Relaxed surfaces of HgIn4Te3 (C2/m)

Miller indices refer to the conventional cell with roughly a = 30.6 Å, b = 4.4 Å, c = 9.7 Å, beta = 118.2°. A slab's termination, or an adsorbate's site, needn't be the most stable one. Unless it was free, the lattice is the bulk crystal's, which may come from another functional.

A (100) slab (2 Hg, 8 In and 6 Te atoms), relaxed in r2SCAN:
16
Lattice="4.4303 0 0 0 9.5874 0 0 0 26.5548" pbc="T T F"
In 2.215 3.163 7.078
Te 2.215 6.793 7.964
In 2.215 0.216 8.286
Te 0 3.243 9.266
In 0 6.108 9.686
Te 2.215 9.557 11.248
In 0 1.795 11.778
Hg 0 7.118 12.233
Hg 0 2.857 14.321
In 0 8.18 14.776
Te 2.215 0.417 15.307
In 0 3.866 16.869
Te 0 6.732 17.289
In 2.215 0.171 18.268
Te 2.215 3.182 18.591
In 2.215 6.812 19.477

A (20-1) slab (4 Hg, 16 In and 12 Te atoms), relaxed in r2SCAN:
32
Lattice="4.4303 0 0 2.2151 13.6679 0 0 0 32.317" pbc="T T F"
Te 2.216 7.055 7.418
In 4.431 5.254 7.783
Hg 4.425 2.667 8.813
Te 2.208 11.415 8.834
In 4.425 9.706 9.825
In 4.42 0.253 10.111
In 2.212 7.565 10.391
Te 2.218 4.489 10.788
Te 2.205 0.372 11.978
In 4.427 11.102 12.498
In 4.433 4.184 12.634
In 2.213 8.895 13.22
Te 4.429 6.879 13.731
Hg 4.431 1.917 14.193
Te 4.429 11.481 15.402
In 2.215 13.295 15.694
In 4.431 6.826 16.623
Te 2.216 8.641 16.915
Hg 4.429 4.537 18.124
Te 2.217 13.243 18.586
In 4.432 11.226 19.097
In 4.428 2.27 19.683
In 2.219 9.019 19.819
Te 2.225 6.081 20.339
Te 2.212 1.965 21.529
In 4.434 12.556 21.926
In 4.44 6.2 22.206
In 2.221 10.415 22.492
Hg 4.436 3.787 23.504
Te 4.437 8.706 23.483
In 4.43 1.199 24.534
Te 4.43 13.066 24.899

A (001) slab (4 Hg, 16 In and 12 Te atoms), relaxed in r2SCAN with the first 16 atoms held:
32
Lattice="4.4303 0 0 2.2151 15.3176 0 0 0 30.6728" pbc="T T F"
Te 2.215 10.592 11.476
In 4.43 12.541 12.225
In 2.215 14.68 13.082
In 2.215 3.286 13.258
Hg 2.215 6.032 13.408
In 2.215 8.752 13.712
Te 4.43 1.962 14.589
Te 4.43 9.983 15.07
Te 2.215 13.164 15.603
Te 4.43 5.867 16.084
In 4.43 14.395 16.961
Hg 2.215 1.797 17.265
In 2.215 4.543 17.415
In 4.43 8.466 17.591
In 2.215 10.606 18.448
Te 4.43 12.555 19.197
Te 4.43 2.747 7.161
Te 4.43 10.753 7.539
In 2.215 3.819 8.628
In 2.215 9.406 8.81
Hg 2.215 6.603 8.899
In 4.43 0.406 9.122
In 4.43 13.195 9.283
Te 2.215 1.786 10.734
Te 2.215 6.043 19.939
In 2.215 9.952 21.39
In 4.43 7.423 21.551
Hg 2.215 1.226 21.774
In 4.43 13.741 21.863
In 2.215 4.01 22.045
Te 2.215 12.393 23.133
Te 4.43 5.082 23.512

A (10-1) slab (6 Hg, 24 In and 18 Te atoms), relaxed in r2SCAN with the first 18 atoms held:
48
Lattice="4.4303 0 0 0 27.4037 0 0 0 28.2609" pbc="T T F"
Te 0 9.869 11.664
Te 0 14.045 11.884
In 0 16.982 12.518
In 2.215 19.281 12.675
Te 0 21.366 12.788
In 0 1.485 13.453
In 2.215 13.194 13.558
Te 0 6.265 13.895
Hg 0 26.207 14.001
Hg 2.215 10.536 14.26
Te 2.215 3.075 14.366
In 0 23.549 14.703
In 2.215 7.854 14.808
Te 2.215 15.377 15.473
In 0 17.462 15.586
In 2.215 19.762 15.743
Te 2.215 22.698 16.377
Te 2.215 26.874 16.597
Te 2.215 1.323 7.106
Te 2.215 8.325 7.851
In 0 6.316 8.042
In 2.215 3.971 8.386
In 0 0.376 8.724
Te 2.215 20.973 9.036
In 2.215 15.819 9.28
Hg 2.215 13.042 9.357
Te 0 17.625 9.568
Hg 0 25.116 9.677
In 2.215 10.337 9.823
In 0 22.359 10.011
Te 0 2.578 10.779
In 0 6.966 10.978
In 2.215 4.627 11.439
In 0 4.713 16.822
In 2.215 2.373 17.283
Te 2.215 6.762 17.482
In 2.215 14.385 18.25
In 0 26.406 18.438
Hg 2.215 11.627 18.584
Te 2.215 19.118 18.693
Hg 0 23.702 18.904
In 0 20.925 18.981
Te 0 15.77 19.225
In 2.215 8.964 19.537
In 0 5.369 19.875
In 2.215 3.024 20.219
Te 0 1.014 20.41
Te 0 8.016 21.155
